Relaxed surfaces of Ni13Pd2 (P-1)

Miller indices refer to the conventional cell with roughly a = 6.1 Å, b = 6.1 Å, c = 6.1 Å, alpha = 116.7°, beta = 116.9°, gamma = 91.4°. A slab's termination, or an adsorbate's site, needn't be the most stable one. Unless it was free, the lattice is the bulk crystal's, which may come from another functional.

A (21-3) slab (65 Ni and 10 Pd atoms, net moment 53.4 μB), relaxed in r2SCAN:
75
Lattice="6.4871 0 0 -3.0602 13.3531 0 0 0 23.2313" pbc="T T F"
Pd 0.085 11.964 7.375
Ni -0.842 4.129 7.528
Ni 1.176 7.797 7.523
Ni 1.24 0.452 7.65
Ni 3.738 8.714 7.588
Ni 1.837 10.155 7.635
Ni 2.302 12.996 7.636
Ni 3.501 1.209 7.689
Ni 3.418 4.852 7.671
Ni 1.669 3.032 7.75
Ni -1.041 6.753 7.763
Ni -0.49 9.453 7.787
Ni 1.074 5.403 7.901
Pd -2.402 11.244 8.119
Ni 5.973 1.85 8.308
Pd 2.956 6.93 9.088
Ni 4.078 2.993 9.161
Ni 1.041 8.894 9.533
Ni -0.807 12.721 9.506
Ni 0.214 3.782 9.552
Ni 4.808 5.271 9.57
Ni -1.367 8.104 9.643
Ni 1.569 11.52 9.607
Ni 1.924 1.8 9.687
Ni 3.242 9.579 9.727
Ni 3.41 13.273 9.659
Ni 4.202 0.621 9.817
Ni 2.397 4.54 9.807
Pd 0.504 6.419 10.179
Ni -0.643 10.383 10.176
Pd 5.93 2.045 11.119
Ni -2.488 11.424 11.187
Ni 4.009 3.928 11.444
Ni 2.223 7.842 11.409
Ni 0.182 12.231 11.521
Ni 1.313 0.342 11.613
Ni 1.612 3.204 11.619
Ni 4.546 6.634 11.589
Ni -0.067 8.449 11.616
Ni 1.806 10.265 11.642
Ni -0.317 4.668 11.71
Ni 4.129 9.057 11.823
Ni 2.343 12.971 11.787
Ni 2.353 5.475 12.044
Pd 3.482 1.501 12.112
Ni 0.508 6.515 13.055
Pd -0.638 10.48 13.053
Ni 5.211 2.924 13.414
Ni -2.532 12.359 13.424
Ni 1.001 1.746 13.544
Ni 3.11 7.32 13.505
Ni 2.942 3.626 13.573
Ni 4.783 5.378 13.625
Ni 1.232 8.795 13.588
Ni 0.672 4.177 13.725
Ni -1.176 8.005 13.698
Ni 1.544 11.628 13.661
Ni -0.349 13.117 13.679
Ni 5.334 0.552 14.07
Pd 3.396 9.969 14.143
Ni 3.44 1.696 14.923
Pd 2.267 5.655 15.112
Ni -1.209 11.496 15.33
Ni 0.355 7.446 15.444
Ni 1.257 0.513 15.481
Ni 5.912 2.337 15.542
Ni 0.906 10.146 15.469
Ni 1.686 3.093 15.582
Ni 4.051 3.903 15.596
Ni 4.516 6.744 15.596
Ni 2.614 8.185 15.644
Ni 2.934 12.047 15.56
Ni -1.311 9.102 15.708
Ni 0.707 12.77 15.703
Pd -0.22 4.935 15.857

A (21-3) slab with H2O added as an adsorbate (2 H, 65 Ni, 1 O and 10 Pd atoms, net moment 53.2 μB), relaxed in r2SCAN with the first 40 atoms held:
78
Lattice="6.4871 0 0 -3.0602 13.3531 0 0 0 23.2313" pbc="T T F"
Pd 0.085 11.964 6.125
Ni -0.842 4.129 6.278
Ni 1.176 7.797 6.273
Ni 3.738 8.714 6.338
Ni 1.24 0.452 6.4
Ni 3.501 1.209 6.439
Ni 3.418 4.852 6.421
Ni 1.837 10.155 6.385
Ni 2.302 12.996 6.386
Ni 1.669 3.032 6.5
Ni -1.041 6.753 6.513
Ni -0.49 9.453 6.537
Ni 1.074 5.403 6.651
Pd -2.402 11.244 6.869
Ni 5.973 1.85 7.058
Pd 2.956 6.93 7.838
Ni 4.078 2.993 7.911
Ni 0.214 3.782 8.302
Ni 4.808 5.271 8.32
Ni 1.041 8.894 8.283
Ni -0.807 12.721 8.256
Ni 1.924 1.8 8.437
Ni -1.367 8.104 8.393
Ni 1.569 11.52 8.357
Ni 3.41 13.273 8.409
Ni 3.242 9.579 8.477
Ni 4.202 0.621 8.567
Ni 2.397 4.54 8.557
Pd 0.504 6.419 8.929
Ni -0.643 10.383 8.926
Pd 5.93 2.045 9.869
Ni -2.488 11.424 9.937
Ni 4.009 3.928 10.194
Ni 2.223 7.842 10.159
Ni 4.546 6.634 10.339
Ni 0.182 12.231 10.271
Ni 1.313 0.342 10.363
Ni 1.612 3.204 10.369
Ni -0.067 8.449 10.366
Ni 1.806 10.265 10.392
Ni -0.334 4.669 10.497
Ni 2.346 12.929 10.502
Ni 4.075 9.096 10.653
Ni 2.389 5.476 10.771
Pd 3.484 1.499 10.861
Ni 0.581 6.588 11.669
Pd -0.631 10.466 11.795
Ni 5.274 2.971 12.208
Ni -2.454 12.248 12.172
Ni 1.091 1.785 12.309
Ni 2.969 3.676 12.306
Ni 3.02 7.289 12.318
Ni -1.228 7.928 12.365
Ni 1.274 8.915 12.358
Ni 1.711 11.504 12.398
Ni -0.242 13.035 12.426
Ni 0.7 4.314 12.552
Ni 4.828 5.482 12.571
Ni 5.384 0.505 12.654
Pd 3.631 9.808 13.394
Ni 3.529 1.688 13.535
Ni 0.135 6.773 13.923
Pd 2.417 5.566 14.016
Ni -0.967 11.472 14.142
Ni 1.484 0.5 14.233
Ni -0.425 9.073 14.19
Ni 5.996 2.018 14.339
Ni 1.762 2.975 14.337
Ni 4.175 3.754 14.308
Ni 3.143 12.22 14.318
Ni 1.948 8.13 14.427
Ni 1.354 10.527 14.434
Ni 4.286 7.322 14.451
Ni 0.884 12.899 14.459
Pd -0.107 4.531 14.867
H 3.772 6.132 16.52
O 4.325 6.929 16.477
H -1.259 6.618 16.641

A (21-3) slab with NH3 added as an adsorbate (3 H, 1 N, 65 Ni and 10 Pd atoms, net moment 53.1 μB), relaxed in r2SCAN with the first 40 atoms held:
79
Lattice="6.4871 0 0 -3.0602 13.3531 0 0 0 23.2313" pbc="T T F"
Pd 0.085 11.964 6.125
Ni -0.842 4.129 6.278
Ni 1.176 7.797 6.273
Ni 3.738 8.714 6.338
Ni 1.24 0.452 6.4
Ni 3.501 1.209 6.439
Ni 3.418 4.852 6.421
Ni 1.837 10.155 6.385
Ni 2.302 12.996 6.386
Ni 1.669 3.032 6.5
Ni -1.041 6.753 6.513
Ni -0.49 9.453 6.537
Ni 1.074 5.403 6.651
Pd -2.402 11.244 6.869
Ni 5.973 1.85 7.058
Pd 2.956 6.93 7.838
Ni 4.078 2.993 7.911
Ni 0.214 3.782 8.302
Ni 4.808 5.271 8.32
Ni 1.041 8.894 8.283
Ni -0.807 12.721 8.256
Ni 1.924 1.8 8.437
Ni -1.367 8.104 8.393
Ni 1.569 11.52 8.357
Ni 3.41 13.273 8.409
Ni 3.242 9.579 8.477
Ni 4.202 0.621 8.567
Ni 2.397 4.54 8.557
Pd 0.504 6.419 8.929
Ni -0.643 10.383 8.926
Pd 5.93 2.045 9.869
Ni -2.488 11.424 9.937
Ni 4.009 3.928 10.194
Ni 2.223 7.842 10.159
Ni 4.546 6.634 10.339
Ni 0.182 12.231 10.271
Ni 1.313 0.342 10.363
Ni 1.612 3.204 10.369
Ni -0.067 8.449 10.366
Ni 1.806 10.265 10.392
Ni -0.328 4.664 10.499
Ni 2.346 12.929 10.505
Ni 4.073 9.103 10.651
Ni 2.386 5.473 10.779
Pd 3.484 1.5 10.863
Ni 0.579 6.59 11.667
Pd -0.631 10.463 11.802
Ni 5.26 2.979 12.203
Ni -2.447 12.246 12.168
Ni 1.082 1.798 12.307
Ni 2.946 3.673 12.309
Ni 3.008 7.272 12.32
Ni 1.284 8.906 12.343
Ni -1.246 7.906 12.356
Ni 1.709 11.5 12.405
Ni -0.239 13.037 12.426
Ni 4.805 5.484 12.548
Ni 0.672 4.331 12.59
Ni 5.395 0.502 12.666
Pd 3.634 9.791 13.393
Ni 3.535 1.689 13.539
Ni 0.123 6.75 13.917
Pd 2.414 5.555 14.039
Ni -0.964 11.463 14.143
Ni 1.482 0.496 14.221
Ni -0.396 9.066 14.156
Ni 6.008 2.041 14.325
Ni 4.203 3.766 14.292
Ni 3.14 12.209 14.307
Ni 1.773 2.975 14.352
Ni 1.923 8.127 14.401
Ni 1.358 10.527 14.448
Ni 4.287 7.323 14.479
Ni 0.885 12.893 14.46
Pd -0.088 4.528 14.925
N 4.321 7.258 16.481
H 3.723 6.51 16.819
H -1.221 7.089 16.811
H 3.998 8.135 16.878

A (21-3) slab (65 Ni and 10 Pd atoms, net moment 53.3 μB), relaxed in r2SCAN with the first 40 atoms held:
75
Lattice="6.4871 0 0 -3.0602 13.3531 0 0 0 23.2313" pbc="T T F"
Pd 0.085 11.964 6.125
Ni -0.842 4.129 6.278
Ni 1.176 7.797 6.273
Ni 3.738 8.714 6.338
Ni 1.24 0.452 6.4
Ni 3.501 1.209 6.439
Ni 3.418 4.852 6.421
Ni 1.837 10.155 6.385
Ni 2.302 12.996 6.386
Ni 1.669 3.032 6.5
Ni -1.041 6.753 6.513
Ni -0.49 9.453 6.537
Ni 1.074 5.403 6.651
Pd -2.402 11.244 6.869
Ni 5.973 1.85 7.058
Pd 2.956 6.93 7.838
Ni 4.078 2.993 7.911
Ni 0.214 3.782 8.302
Ni 4.808 5.271 8.32
Ni 1.041 8.894 8.283
Ni -0.807 12.721 8.256
Ni 1.924 1.8 8.437
Ni -1.367 8.104 8.393
Ni 1.569 11.52 8.357
Ni 3.41 13.273 8.409
Ni 3.242 9.579 8.477
Ni 4.202 0.621 8.567
Ni 2.397 4.54 8.557
Pd 0.504 6.419 8.929
Ni -0.643 10.383 8.926
Pd 5.93 2.045 9.869
Ni -2.488 11.424 9.937
Ni 4.009 3.928 10.194
Ni 2.223 7.842 10.159
Ni 4.546 6.634 10.339
Ni 0.182 12.231 10.271
Ni 1.313 0.342 10.363
Ni 1.612 3.204 10.369
Ni -0.067 8.449 10.366
Ni 1.806 10.265 10.392
Ni -0.331 4.66 10.502
Ni 2.347 12.93 10.508
Ni 4.076 9.094 10.65
Ni 2.386 5.471 10.767
Pd 3.483 1.499 10.86
Ni 0.576 6.576 11.664
Pd -0.629 10.468 11.798
Ni 5.261 2.965 12.201
Ni -2.452 12.252 12.171
Ni 1.081 1.791 12.309
Ni 2.947 3.673 12.307
Ni 3.009 7.287 12.308
Ni -1.215 7.938 12.348
Ni 1.262 8.915 12.379
Ni 1.708 11.504 12.406
Ni -0.243 13.039 12.424
Ni 0.675 4.314 12.586
Ni 4.826 5.47 12.569
Ni 5.382 0.501 12.671
Pd 3.624 9.796 13.4
Ni 3.526 1.692 13.541
Ni 0.13 6.772 13.923
Pd 2.414 5.569 14.022
Ni -0.979 11.464 14.14
Ni 1.469 0.494 14.221
Ni -0.466 9.055 14.224
Ni 5.996 2.045 14.329
Ni 1.758 2.98 14.347
Ni 4.188 3.774 14.297
Ni 3.125 12.197 14.316
Ni 4.292 7.257 14.352
Ni 1.975 8.1 14.443
Ni 1.333 10.505 14.429
Ni 0.872 12.89 14.463
Pd -0.107 4.546 14.915

A (21-3) slab (78 Ni and 12 Pd atoms, net moment 64.1 μB), relaxed in r2SCAN:
90
Lattice="6.4871 0 0 -3.0602 13.3531 0 0 0 25.1973" pbc="T T F"
Pd 0.086 11.978 7.366
Ni -0.846 4.137 7.541
Ni 1.165 7.797 7.512
Ni 3.743 8.72 7.577
Ni 1.834 10.152 7.626
Ni 2.301 13.014 7.619
Ni 1.242 0.471 7.651
Ni 3.501 1.232 7.672
Ni 3.415 4.849 7.687
Ni 1.665 3.043 7.761
Ni -1.049 6.746 7.759
Ni -0.493 9.459 7.786
Ni 1.07 5.412 7.92
Pd -2.407 11.251 8.092
Ni 5.966 1.862 8.309
Pd 2.955 6.937 9.072
Ni 4.061 3 9.172
Ni 1.053 8.89 9.522
Ni -0.819 12.717 9.5
Ni 0.231 3.794 9.565
Ni 4.815 5.272 9.58
Ni -1.359 8.102 9.636
Ni 1.553 11.521 9.587
Ni 3.405 13.264 9.647
Ni 1.926 1.812 9.699
Ni 3.257 9.593 9.719
Ni 4.194 0.612 9.787
Ni 2.402 4.569 9.847
Pd 0.513 6.417 10.216
Ni -0.636 10.376 10.177
Pd 5.921 2.041 11.086
Ni -2.47 11.43 11.195
Ni 2.247 7.846 11.391
Ni 4.008 3.925 11.451
Ni 0.166 12.222 11.516
Ni 1.296 0.347 11.605
Ni 1.596 3.195 11.644
Ni 4.575 6.641 11.581
Ni -0.057 8.47 11.618
Ni 1.807 10.267 11.607
Ni -0.308 4.648 11.73
Ni 2.335 12.969 11.747
Ni 4.159 9.073 11.82
Pd 3.475 1.483 12.084
Ni 2.365 5.466 12.121
Ni 0.493 6.53 13.076
Pd -0.617 10.512 13.114
Ni 5.186 2.922 13.377
Ni 3.165 7.347 13.467
Ni -2.537 12.379 13.451
Ni 1.051 1.728 13.59
Ni 2.915 3.526 13.58
Ni 4.77 5.354 13.616
Ni 1.262 8.801 13.554
Ni 1.562 11.648 13.593
Ni -1.151 8.07 13.746
Ni -0.368 13.126 13.681
Ni 0.611 4.149 13.806
Ni 5.328 0.565 14.002
Pd 3.424 9.954 14.111
Ni 3.494 1.619 15.02
Pd 2.345 5.578 14.982
Ni 0.456 7.426 15.35
Ni -1.337 11.384 15.41
Ni -0.4 2.402 15.478
Ni 0.932 10.183 15.498
Ni 2.88 12.085 15.55
Ni 1.305 0.474 15.61
Ni 4.217 3.893 15.561
Ni 4.53 6.724 15.618
Ni 2.627 8.201 15.632
Ni 1.805 3.106 15.675
Ni 0.617 12.631 15.697
Ni -1.203 8.995 16.025
Pd -0.097 5.059 16.125
Ni 3.379 10.133 16.888
Pd 5.265 0.744 17.105
Ni 1.788 6.583 17.277
Ni 3.351 2.536 17.411
Ni 3.907 5.249 17.438
Ni 1.193 8.952 17.437
Ni -0.557 7.146 17.511
Ni -0.643 10.763 17.525
Ni 1.615 11.524 17.546
Ni 1.024 1.843 17.571
Ni 5.601 3.275 17.621
Ni -2.504 12.335 17.578
Ni 1.693 4.198 17.685
Ni 3.704 7.858 17.657
Pd 2.772 0.017 17.831

A (012) slab (78 Ni and 12 Pd atoms, net moment 64.4 μB), relaxed in r2SCAN:
90
Lattice="6.049 0 0 2.4644 15.6383 0 0 0 24.1044" pbc="T T F"
Pd 4.079 1.306 7.189
Ni 6.264 12.679 7.33
Ni 4.992 14.789 7.346
Ni 5.102 10.511 7.387
Ni 2.016 2.836 7.516
Ni 6.058 8.19 7.537
Ni 3.496 8.88 7.488
Ni 6 5.581 7.599
Ni 3.779 4.672 7.657
Ni 1.954 6.812 7.684
Ni 0.611 0.911 7.798
Pd 7.553 10.502 7.77
Ni 7.493 14.653 7.775
Ni 5.764 3.172 7.986
Ni 3.969 12.611 7.997
Pd 4.127 6.947 8.823
Ni 1.802 4.778 8.934
Ni 2.529 0.689 9.151
Ni 3.633 2.871 9.158
Ni 7.935 12.646 9.2
Ni 3.361 14.61 9.183
Ni 1.976 8.552 9.288
Ni 3.575 10.514 9.282
Ni 5.788 11.546 9.358
Ni 5.878 13.975 9.352
Ni 5.122 4.705 9.639
Ni 6.539 6.754 9.604
Ni 5.681 9.126 9.598
Pd 5.042 0.784 9.718
Ni 1.181 2.651 9.848
Ni 7.693 10.636 10.713
Pd 3.887 12.698 10.739
Ni 2.453 6.513 10.822
Ni 3.658 8.669 10.859
Ni 3.153 4.148 11.025
Ni 1.057 0.569 11.145
Ni 7.885 14.333 11.067
Ni 3.151 1.72 11.215
Ni 5.222 2.871 11.187
Ni 0.853 4.799 11.183
Ni 5.071 10.517 11.399
Ni 6.348 12.6 11.435
Ni 5.558 14.929 11.436
Pd 4.888 6.52 11.504
Ni 7.059 8.493 11.563
Ni 5.115 0.809 12.542
Pd 1.237 2.782 12.6
Ni 3.032 10.011 12.669
Ni 2.242 12.34 12.67
Ni 3.518 14.423 12.706
Ni 5.272 4.502 12.922
Ni 6.952 6.431 12.917
Ni 2.974 7.581 12.889
Ni 5.068 8.733 12.96
Ni 6.754 10.607 13.038
Ni 2.972 5.154 13.079
Ni 2.467 0.633 13.245
Ni 3.672 2.789 13.283
Pd 4.702 12.242 13.366
Ni 6.946 14.304 13.391
Ni 4.944 6.651 14.256
Pd 7.133 8.518 14.386
Ni 0.444 0.176 14.506
Ni 5.636 2.548 14.5
Ni 1.003 4.597 14.466
Ni 2.802 13.394 14.747
Ni 4.149 0.75 14.817
Ni 2.711 10.965 14.752
Ni 5.015 14.426 14.822
Ni 2.492 6.43 14.946
Ni 5.229 10.33 14.922
Ni 6.704 12.294 14.905
Ni 3.596 8.613 14.954
Ni 4.323 4.524 15.171
Pd 1.999 2.355 15.282
Ni 6.41 6.13 16.119
Ni 4.62 12.329 16.108
Ni 5.514 8.391 16.306
Ni 7.145 10.287 16.33
Pd 7.086 14.438 16.334
Ni 4.171 2.49 16.421
Ni 2.347 4.63 16.447
Ni 6.174 3.721 16.506
Ni 2.629 0.421 16.617
Ni 6.117 1.112 16.567
Ni 4.11 6.466 16.588
Ni 3.488 14.429 16.717
Ni 3.598 10.151 16.759
Ni 2.326 12.261 16.774
Pd 2.047 7.996 16.916

A (100) slab (26 Ni and 4 Pd atoms, net moment 21.1 μB), relaxed in r2SCAN with the first 12 atoms held:
30
Lattice="6.0719 0 0 -2.7259 5.4335 0 0 0 23.9183" pbc="T T F"
Ni 3.197 2.283 9.967
Ni 0.909 3.131 10.326
Ni 2.759 4.581 10.574
Pd 1.705 0.45 10.994
Ni -1.329 3.385 11.386
Ni 4.201 0.906 11.616
Ni 0.213 1.893 12.302
Ni 2.647 2.628 12.494
Ni 0.874 4.222 12.603
Ni 3.308 4.957 12.795
Ni 2.046 0.511 13.48
Ni -1.223 3.465 13.71
Ni 0.476 5.004 7.247
Ni 5.606 0.242 7.73
Ni 3.876 1.859 7.726
Ni 0.086 2.582 7.654
Ni 2.132 3.542 8.273
Ni 1.689 1.15 8.436
Pd -1.439 4.119 8.809
Ni 0.894 5.369 9.404
Ni -0.569 1.477 9.697
Pd 4.518 0.984 14.112
Ni 0.684 2.215 14.595
Ni 2.57 3.653 14.729
Ni 0.31 4.564 15.144
Ni -2.023 5.362 15.34
Ni 2.621 1.433 15.731
Pd -1.346 2.829 16.178
Ni 4.709 0.06 16.472
Ni 1.339 3.139 16.703

A (01-1) slab (78 Ni and 12 Pd atoms, net moment 62.6 μB), relaxed in r2SCAN:
90
Lattice="6.3811 0 0 0.8606 10.765 0 0 0 29.1547" pbc="T T F"
Pd 3.978 1.154 7.433
Ni 1.425 3.706 7.499
Ni 0.05 0.36 7.839
Pd 1.557 6.177 7.825
Ni 5.432 9.492 7.856
Ni 5.937 2.602 8.445
Ni 5.697 5.009 8.398
Ni 1.269 8.768 8.397
Ni 3.127 10.332 8.534
Ni 3.599 3.404 8.582
Ni 3.54 7.901 8.643
Ni 1.847 1.826 8.899
Ni 5.828 7.365 9.03
Ni 3.574 5.535 9.486
Ni 1.224 4.318 9.695
Ni 4.356 1.365 9.841
Ni 4.861 9.597 10.025
Ni 7.133 10.482 9.999
Ni 1.677 6.967 10.074
Ni 5.13 3.768 10.366
Ni 2.527 9.067 10.479
Ni 0.316 1.934 10.705
Ni 6.105 5.902 10.924
Ni 4.1 7.265 10.946
Ni 2.345 0.522 10.979
Pd 2.784 2.976 11.239
Pd 6.414 8.322 11.588
Ni 2.259 5.486 11.73
Ni 4.889 0.178 11.881
Ni 0.474 3.961 12.061
Ni 4.036 9.388 12.282
Ni 5.009 2.421 12.384
Ni 2.315 7.705 12.504
Pd 4.51 4.869 12.617
Pd 1.655 10.157 12.695
Ni 1.046 1.876 13.009
Ni 4.762 7.302 13.27
Ni 6.85 6.069 13.376
Ni 3.172 0.881 13.459
Ni 2.311 3.928 13.606
Ni 5.748 9.487 13.911
Ni 5.548 0.929 14.143
Ni 2.755 6.187 14.176
Ni 6.47 3.669 14.472
Ni 3.462 8.857 14.536
Ni 4.23 2.895 14.619
Ni 1.222 8.084 14.683
Ni 1.284 0.058 15.011
Ni 4.937 5.565 14.979
Ni 1.944 2.266 15.244
Ni 5.381 7.824 15.548
Ni 3.66 0.106 15.696
Ni 0.842 5.683 15.779
Ni 2.931 4.45 15.885
Ni 6.646 9.876 16.145
Pd 6.037 1.595 16.46
Pd 3.182 6.883 16.538
Ni 5.377 4.047 16.651
Ni 2.683 9.331 16.771
Ni 3.656 2.364 16.872
Ni 0.837 7.791 17.094
Ni 1.943 0.809 17.274
Ni 5.433 6.266 17.425
Pd 1.278 3.43 17.567
Pd 4.908 8.777 17.916
Ni 4.487 0.466 18.176
Ni 3.592 4.487 18.209
Ni 1.588 5.85 18.231
Ni 0.995 9.818 18.45
Ni 5.165 2.685 18.676
Ni 2.562 7.984 18.789
Ni 2.831 2.155 19.13
Ni 6.015 4.785 19.081
Ni 0.56 1.27 19.156
Ni 3.336 10.387 19.314
Ni 6.468 7.434 19.459
Ni 4.118 6.217 19.669
Ni 1.864 4.387 20.125
Ni 5.845 9.926 20.256
Ni 4.152 3.851 20.512
Ni 4.565 1.42 20.62
Ni 4.093 8.348 20.573
Ni 1.756 9.15 20.709
Ni 6.423 2.984 20.757
Ni 1.995 6.743 20.756
Ni 0.401 0.627 21.316
Ni 2.26 2.26 21.298
Pd 6.135 5.575 21.33
Ni 6.267 8.046 21.655
Pd 3.714 10.598 21.722

A (11-2) slab (52 Ni and 8 Pd atoms, net moment 42.3 μB), relaxed in r2SCAN with the first 21 atoms held:
60
Lattice="6.4871 0 0 -0.0674 8.6751 0 0 0 25.9036" pbc="T T F"
Ni 1.065 2.557 10.939
Ni 0.439 8.538 11.42
Ni 2.676 0.672 11.531
Pd 2.362 6.687 11.468
Ni 5.374 1.556 11.732
Ni 4.529 7.917 11.768
Ni 3.47 2.802 12.399
Ni 4.247 5.117 12.364
Ni 6.167 3.687 12.6
Ni 1.85 4.496 12.711
Pd 6.414 6.347 12.663
Ni 1.291 1.802 13.192
Ni 1.642 8.043 13.501
Ni 5.918 0.014 13.579
Ni 3.639 0.661 13.656
Ni 3.991 6.902 13.965
Ni 3.432 4.207 14.446
Pd 5.354 2.357 14.494
Ni 5.602 5.016 14.557
Ni 1.035 3.586 14.794
Ni 1.812 5.901 14.758
Ni 1.897 1.578 7.37
Ni 6.453 0.008 7.556
Ni 4.093 0.528 7.644
Ni 2.106 7.83 7.554
Ni 4.554 6.887 8
Pd 5.943 2.418 8.299
Ni 4.09 4.34 8.444
Ni 6.327 5.074 8.386
Ni 1.647 3.572 8.708
Ni 2.343 5.848 8.838
Ni 1.275 0.795 9.377
Ni 0.421 7.153 9.378
Pd 3.498 2.048 9.576
Ni 3.168 8.042 9.592
Ni 5.399 0.25 9.699
Ni 4.81 6.105 10.181
Ni 5.228 3.651 10.443
Ni 2.925 4.311 10.567
Ni 0.634 4.999 10.58
Ni 0.717 0.832 15.442
Ni -0.048 7.155 15.415
Ni 2.565 8.053 15.645
Ni 4.841 0.082 15.732
Pd 2.9 2.033 15.655
Ni 4.26 6.198 16.24
Ni 4.694 3.745 16.489
Ni 2.428 4.468 16.583
Ni 0.156 5.004 16.621
Ni 0.568 2.556 17.169
Ni 4.784 1.58 17.528
Ni 6.378 8.603 17.546
Pd 1.764 6.808 17.594
Ni 2.214 0.711 17.65
Ni 4.029 7.956 17.855
Ni 2.976 2.91 18.214
Ni 3.549 5.233 18.483
Pd 5.783 6.276 18.517
Ni 5.389 3.697 18.641
Ni 1.211 4.466 18.648

A (110) slab (52 Ni and 8 Pd atoms, net moment 42 μB), relaxed in r2SCAN with the first 22 atoms held:
60
Lattice="6.0789 0 0 -0.0264 8.6753 0 0 0 26.7699" pbc="T T F"
Ni 0.873 7.963 11.226
Ni 1.687 4.418 11.331
Ni 5.721 5.817 11.496
Pd 2.968 6.609 11.741
Ni 2.948 0.591 12.014
Ni 3.937 4.265 12.199
Ni 4.926 7.939 12.384
Pd 4.906 1.921 12.656
Ni 2.153 2.713 12.902
Ni 0.108 4.112 13.066
Ni 0.923 0.566 13.172
Ni 0.633 6.804 13.598
Ni 2.256 5.022 13.69
Ni 2.869 7.821 13.937
Ni 4.492 6.039 14.028
Ni 4.229 3.601 14.455
Ni 5.043 0.056 14.561
Ni 2.999 1.455 14.725
Pd 0.245 2.247 14.971
Ni 0.199 4.904 15.243
Ni 1.188 8.578 15.428
Ni 2.203 3.577 15.613
Ni 1.645 5.274 7.312
Ni 2.147 7.858 7.522
Ni 5.978 6.967 7.553
Ni 3.504 3.787 7.932
Ni 4.39 0.008 8.031
Ni 3.735 6.247 7.957
Ni 2.517 1.536 8.397
Pd 5.422 2.283 8.463
Ni 5.591 4.847 8.548
Ni 0.601 0.136 8.95
Ni 1.473 3.562 9.1
Pd 1.428 6.21 9.514
Ni 4.96 7.13 9.781
Ni 2.822 8.394 9.801
Ni 3.659 4.93 9.936
Ni 4.947 0.763 10.445
Ni 3.319 2.56 10.461
Ni 5.595 3.527 10.643
Ni 1.114 1.738 10.845
Pd 2.184 6.259 15.865
Ni 5.524 7.03 16.128
Ni 3.471 8.459 16.328
Ni 4.268 4.872 16.431
Ni 4.087 2.407 16.681
Ni 5.681 0.669 17.039
Ni 1.866 1.596 17.006
Ni 0.188 3.39 17.231
Ni 1.477 7.833 17.737
Ni 2.264 4.615 17.798
Ni 0.202 5.756 17.962
Pd 3.735 6.623 18.143
Ni 3.422 0.389 18.55
Ni 4.54 4.313 18.735
Ni 2.802 2.685 18.875
Ni 5.564 8.016 18.926
Ni 1.242 1.02 19.175
Pd 5.138 1.974 19.191
Ni 0.776 3.776 19.409

A (010) slab (26 Ni and 4 Pd atoms, net moment 21.3 μB), relaxed in r2SCAN:
30
Lattice="6.049 0 0 2.7627 5.4149 0 0 0 23.887" pbc="T T F"
Ni 5.17 3.788 7.265
Ni 2.132 0.802 7.421
Pd 1.692 3.239 7.615
Ni 5.897 1.275 7.874
Ni 6.669 5.308 8.502
Ni 3.791 2.258 8.562
Ni 3.795 4.74 8.932
Ni 5.854 3.187 9.35
Ni 1.793 1.492 9.716
Ni 5.262 0.94 10.103
Ni 7.98 3.916 10.116
Ni 6.007 5.111 10.838
Pd 4.038 2.99 11.121
Ni 3.635 5.392 11.402
Ni 6.501 2.493 11.561
Ni 2.387 1.49 12.326
Ni 8.016 4.006 12.485
Pd 4.85 0.993 12.766
Ni 5.644 4.287 13.049
Ni 0.908 0.067 13.771
Ni 3.626 3.044 13.784
Ni 7.095 2.491 14.171
Ni 3.034 0.796 14.537
Ni 7.855 4.658 14.955
Ni 5.097 1.725 15.325
Ni 4.982 4.09 15.385
Ni 2.991 2.708 16.013
Pd 1.147 0.744 16.272
Ni 6.756 3.181 16.466
Ni 3.718 0.195 16.622

A (10-1) slab (39 Ni and 6 Pd atoms, net moment 31.5 μB), relaxed in r2SCAN with the first 18 atoms held:
45
Lattice="6.0719 0 0 -2.8745 5.6443 0 0 0 28.5926" pbc="T T F"
Ni 2.836 1.469 11.515
Ni 0.402 0.997 12.109
Ni 3.634 4.117 12.186
Ni 1.397 5.19 12.382
Ni -0.149 3.446 12.816
Ni 4.378 1.703 13.25
Ni 2.14 2.775 13.447
Ni 2.175 0.252 13.523
Ni 2.939 5.423 14.118
Ni 0.29 1.962 14.672
Ni 0.855 4.397 14.743
Pd -1.641 3.644 14.908
Pd 4.07 1.051 15.693
Ni 1.574 0.297 15.858
Ni 2.139 2.732 15.929
Ni 2.687 4.916 16.484
Ni 0.253 4.443 17.078
Ni 0.288 1.919 17.155
Ni 1.67 1.677 7.418
Ni 3.688 3.281 7.38
Ni 3.999 0.841 7.463
Ni -2.814 5.64 7.806
Ni 1.541 3.914 8.192
Ni -0.464 2.488 8.529
Ni -0.533 5.052 8.452
Ni 3.062 2.013 9.217
Ni 3.659 4.196 9.696
Ni 0.973 0.951 9.761
Pd 4.589 0.182 9.948
Pd 1.337 3.25 10.716
Ni -1.152 2.504 10.882
Ni -0.587 4.938 10.967
Ni 4.131 3.004 17.349
Ni 2.589 1.258 17.805
Ni -1.849 5.17 18.214
Ni 4.857 0.596 18.402
Ni 2.022 3.645 18.469
Ni -0.416 3.194 19.087
Ni 0.153 5.385 19.653
Ni 3.557 2.165 19.815
Pd 1.117 1.426 19.908
Pd -2.135 4.483 20.622
Ni 1.521 3.778 20.744
Ni 4.965 0.464 20.756
Ni -0.564 2.71 21.303
